Relaxed surfaces of Ti2ZnN (Cmcm)

Miller indices refer to the conventional cell with roughly a = 3.0 Å, b = 16.2 Å, c = 4.2 Å. A slab's termination, or an adsorbate's site, needn't be the most stable one. Unless it was free, the lattice is the bulk crystal's, which may come from another functional.

A (010) slab with F added as an adsorbate (1 F, 16 N, 32 Ti and 16 Zn atoms), relaxed in r2SCAN with the first 32 atoms held:
65
Lattice="5.9832 4.1452 0 -5.9832 4.1452 0 0 0 29.6254" pbc="T T F"
Zn 0 1.036 6.12
Zn -2.992 5.181 6.12
Zn 0 5.181 6.12
Zn 2.992 5.181 6.12
Ti -4.487 3.109 7.267
Ti -1.496 3.109 7.267
Ti 1.496 3.109 7.267
Ti 4.487 3.109 7.267
N -2.992 3.109 8.684
N 0 3.109 8.684
N 2.992 3.109 8.684
N 0 7.254 8.684
Ti 0 1.036 8.884
Ti -2.992 5.181 8.884
Ti 0 5.181 8.884
Ti 2.992 5.181 8.884
Ti -4.487 3.109 10.134
Ti -1.496 3.109 10.134
Ti 1.496 3.109 10.134
Ti 4.487 3.109 10.134
N -1.496 1.036 10.335
N 1.496 1.036 10.335
N -1.496 5.181 10.335
N 1.496 5.181 10.335
Ti 0 1.036 11.752
Ti -2.992 5.181 11.752
Ti 0 5.181 11.752
Ti 2.992 5.181 11.752
Zn -4.487 3.109 12.911
Zn -1.496 3.109 12.911
Zn 1.496 3.109 12.911
Zn 4.487 3.109 12.911
Zn -1.487 1.036 14.218
Zn 1.491 1.036 14.218
Zn -1.491 5.181 14.218
Zn 1.487 5.181 14.218
Ti -2.992 3.107 15.375
Ti 0 3.109 15.381
Ti 2.992 3.11 15.375
Ti 0 7.254 15.381
N -4.486 3.108 16.8
N -1.497 3.108 16.8
N 1.497 3.11 16.8
N 4.486 3.11 16.8
Ti -1.494 1.036 17.002
Ti 1.496 1.036 17.002
Ti -1.496 5.181 17.002
Ti 1.494 5.181 17.002
Ti -2.992 3.105 18.233
Ti 0 3.109 18.243
Ti 2.992 3.113 18.233
Ti 0 7.254 18.243
N -0.008 1.036 18.425
N 0.008 5.181 18.425
N -2.992 5.181 18.468
N 2.992 5.181 18.468
Ti -1.451 1.036 19.892
Ti 1.479 1.036 19.874
Ti -1.479 5.181 19.874
Ti 1.451 5.181 19.892
Zn 0 3.109 21.004
Zn 0 7.254 21.004
Zn -2.992 2.861 21.094
Zn 2.992 3.357 21.094
F -2.992 5.181 21.341

A (010) slab with F added as an adsorbate (1 F, 16 N, 32 Ti and 16 Zn atoms), relaxed in r2SCAN with the first 32 atoms held:
65
Lattice="5.9832 4.1452 0 -5.9832 4.1452 0 0 0 29.6254" pbc="T T F"
Zn 0 1.036 6.12
Zn -2.992 5.181 6.12
Zn 0 5.181 6.12
Zn 2.992 5.181 6.12
Ti -4.487 3.109 7.267
Ti -1.496 3.109 7.267
Ti 1.496 3.109 7.267
Ti 4.487 3.109 7.267
N -2.992 3.109 8.684
N 0 3.109 8.684
N 2.992 3.109 8.684
N 0 7.254 8.684
Ti 0 1.036 8.884
Ti -2.992 5.181 8.884
Ti 0 5.181 8.884
Ti 2.992 5.181 8.884
Ti -4.487 3.109 10.134
Ti -1.496 3.109 10.134
Ti 1.496 3.109 10.134
Ti 4.487 3.109 10.134
N -1.496 1.036 10.335
N 1.496 1.036 10.335
N -1.496 5.181 10.335
N 1.496 5.181 10.335
Ti 0 1.036 11.752
Ti -2.992 5.181 11.752
Ti 0 5.181 11.752
Ti 2.992 5.181 11.752
Zn -4.487 3.109 12.911
Zn -1.496 3.109 12.911
Zn 1.496 3.109 12.911
Zn 4.487 3.109 12.911
Zn -4.487 5.18 14.216
Zn -1.485 5.181 14.216
Zn 1.496 5.183 14.216
Zn 4.476 5.181 14.216
Ti -2.993 3.121 15.383
Ti 0.002 3.098 15.375
Ti 2.99 3.098 15.375
Ti 0.002 7.266 15.383
N -4.487 3.112 16.798
N -1.494 3.108 16.8
N 1.496 3.099 16.786
N 4.486 3.108 16.8
Ti -1.489 1.034 16.986
Ti -4.487 5.179 17.016
Ti -1.503 5.179 16.986
Ti 1.496 5.183 16.98
Ti 0.011 3.103 18.244
Ti 2.981 3.103 18.244
Ti -3 3.114 18.262
Ti 0.008 7.26 18.262
N -0.007 5.184 18.421
N 2.999 5.184 18.421
N 0.014 1.041 18.459
N -3.006 5.186 18.459
Ti -1.511 1.06 19.83
Ti 1.496 5.119 19.808
Ti -1.48 5.205 19.83
Ti -4.487 5.108 19.974
Zn -0.177 3.127 20.999
Zn 3.169 3.127 20.999
Zn -2.841 2.987 21.073
Zn -0.151 7.132 21.073
F -4.487 4.247 21.774

A (150) slab (8 N, 16 Ti and 8 Zn atoms), relaxed in r2SCAN:
32
Lattice="4.1452 0 0 0 11.0368 0 0 0 22.1859" pbc="T T F"
Zn 1.036 4.323 7.51
N 3.109 0.647 7.596
Ti 1.036 0.504 7.731
N 1.036 9.465 7.711
Ti 3.109 2.634 7.81
Ti 1.036 7.43 8.004
Ti 3.109 9.687 7.958
Zn 3.109 5.536 8.177
Zn 1.036 2.532 9.576
Ti 3.109 0.675 9.82
Ti 1.036 9.548 9.876
N 1.036 7.457 9.99
N 3.109 9.655 9.999
Ti 1.036 5.386 10.135
Ti 3.109 7.582 10.116
Zn 3.109 3.523 10.458
Zn 1.036 0.532 11.728
Ti 1.036 7.509 12.07
Ti 3.109 9.705 12.051
N 1.036 5.436 12.187
N 3.109 7.634 12.196
Ti 3.109 5.543 12.309
Ti 1.036 3.379 12.366
Zn 3.109 1.523 12.61
Zn 1.036 9.555 14.009
Ti 1.036 5.405 14.228
Ti 3.109 7.662 14.182
Ti 1.036 1.421 14.376
Ti 3.109 3.55 14.455
N 3.109 5.626 14.475
N 1.036 3.407 14.59
Zn 3.109 10.768 14.676

A (150) slab with F added as an adsorbate (1 F, 16 N, 32 Ti and 16 Zn atoms), relaxed in r2SCAN with the first 32 atoms held:
65
Lattice="8.2903 0 0 0 11.0368 0 0 0 22.1859" pbc="T T F"
N 3.109 0.647 6.346
N 7.254 0.647 6.346
Zn 1.036 4.323 6.26
Zn 5.181 4.323 6.26
Ti 1.036 0.504 6.481
Ti 5.181 0.504 6.481
N 1.036 9.465 6.461
N 5.181 9.465 6.461
Ti 3.109 2.634 6.56
Ti 7.254 2.634 6.56
Ti 3.109 9.687 6.708
Ti 7.254 9.687 6.708
Ti 1.036 7.43 6.754
Ti 5.181 7.43 6.754
Zn 3.109 5.536 6.927
Zn 7.254 5.536 6.927
Zn 1.036 2.532 8.326
Zn 5.181 2.532 8.326
Ti 3.109 0.675 8.57
Ti 7.254 0.675 8.57
Ti 1.036 9.548 8.626
Ti 5.181 9.548 8.626
N 1.036 7.457 8.74
N 5.181 7.457 8.74
N 3.109 9.655 8.749
N 7.254 9.655 8.749
Ti 1.036 5.386 8.885
Ti 5.181 5.386 8.885
Ti 3.109 7.582 8.866
Ti 7.254 7.582 8.866
Zn 3.109 3.523 9.208
Zn 7.254 3.523 9.208
Zn 5.181 0.583 10.438
Zn 1.036 0.531 10.466
Ti 1.036 7.485 10.792
Ti 5.181 7.503 10.819
Ti 3.184 9.706 10.803
Ti 7.179 9.706 10.803
N 1.036 5.416 10.936
N 5.181 5.452 10.962
N 3.105 7.64 10.973
N 7.258 7.64 10.973
Ti 1.036 3.38 11.112
Ti 5.181 3.396 11.108
Ti 3.114 5.545 11.066
Ti 7.249 5.545 11.066
Zn 3.109 1.528 11.353
Zn 7.254 1.528 11.353
Zn 1.036 9.772 12.492
Zn 5.181 9.375 12.927
Ti 1.036 5.444 13.034
Ti 5.181 5.422 13.002
Ti 2.838 7.645 12.976
Ti 7.525 7.645 12.976
Ti 1.036 1.432 13.113
Ti 5.181 1.428 13.108
Ti 3.106 3.566 13.192
Ti 7.257 3.566 13.192
N 3.13 5.619 13.206
N 7.233 5.619 13.206
N 1.036 3.419 13.332
N 5.181 3.425 13.319
Zn 3.136 10.764 13.432
Zn 7.227 10.764 13.432
F 1.036 7.151 14.218

A (150) slab with F added as an adsorbate (1 F, 16 N, 32 Ti and 16 Zn atoms), relaxed in r2SCAN with the first 32 atoms held:
65
Lattice="8.2903 0 0 0 11.0368 0 0 0 22.1859" pbc="T T F"
N 3.109 0.647 6.346
N 7.254 0.647 6.346
Zn 1.036 4.323 6.26
Zn 5.181 4.323 6.26
Ti 1.036 0.504 6.481
Ti 5.181 0.504 6.481
N 1.036 9.465 6.461
N 5.181 9.465 6.461
Ti 3.109 2.634 6.56
Ti 7.254 2.634 6.56
Ti 3.109 9.687 6.708
Ti 7.254 9.687 6.708
Ti 1.036 7.43 6.754
Ti 5.181 7.43 6.754
Zn 3.109 5.536 6.927
Zn 7.254 5.536 6.927
Zn 1.036 2.532 8.326
Zn 5.181 2.532 8.326
Ti 3.109 0.675 8.57
Ti 7.254 0.675 8.57
Ti 1.036 9.548 8.626
Ti 5.181 9.548 8.626
N 1.036 7.457 8.74
N 5.181 7.457 8.74
N 3.109 9.655 8.749
N 7.254 9.655 8.749
Ti 1.036 5.386 8.885
Ti 5.181 5.386 8.885
Ti 3.109 7.582 8.866
Ti 7.254 7.582 8.866
Zn 3.109 3.523 9.208
Zn 7.254 3.523 9.208
Zn 1.039 0.539 10.462
Zn 5.179 0.539 10.462
Ti 1.052 7.505 10.836
Ti 5.166 7.505 10.836
Ti 3.109 9.683 10.826
Ti 7.254 9.704 10.785
N 1.04 5.434 10.935
N 5.178 5.434 10.935
N 7.254 7.635 10.943
N 3.109 7.629 10.966
Ti 1.018 3.376 11.102
Ti 5.2 3.376 11.102
Ti 7.254 5.541 11.053
Ti 3.109 5.551 11.054
Zn 7.254 1.505 11.348
Zn 3.109 1.562 11.302
Zn 1.027 9.623 12.705
Zn 5.19 9.623 12.705
Ti 7.254 7.654 12.917
Ti 1.035 5.383 12.967
Ti 5.183 5.383 12.967
Ti 1.023 1.414 13.096
Ti 5.195 1.414 13.096
Ti 3.109 7.619 13.115
Ti 3.109 3.523 13.19
Ti 7.254 3.54 13.2
N 3.109 5.561 13.178
N 7.254 5.622 13.221
N 1.034 3.39 13.331
N 5.183 3.39 13.331
Zn 3.109 10.84 13.423
Zn 7.254 10.775 13.486
F 3.109 8.065 14.86
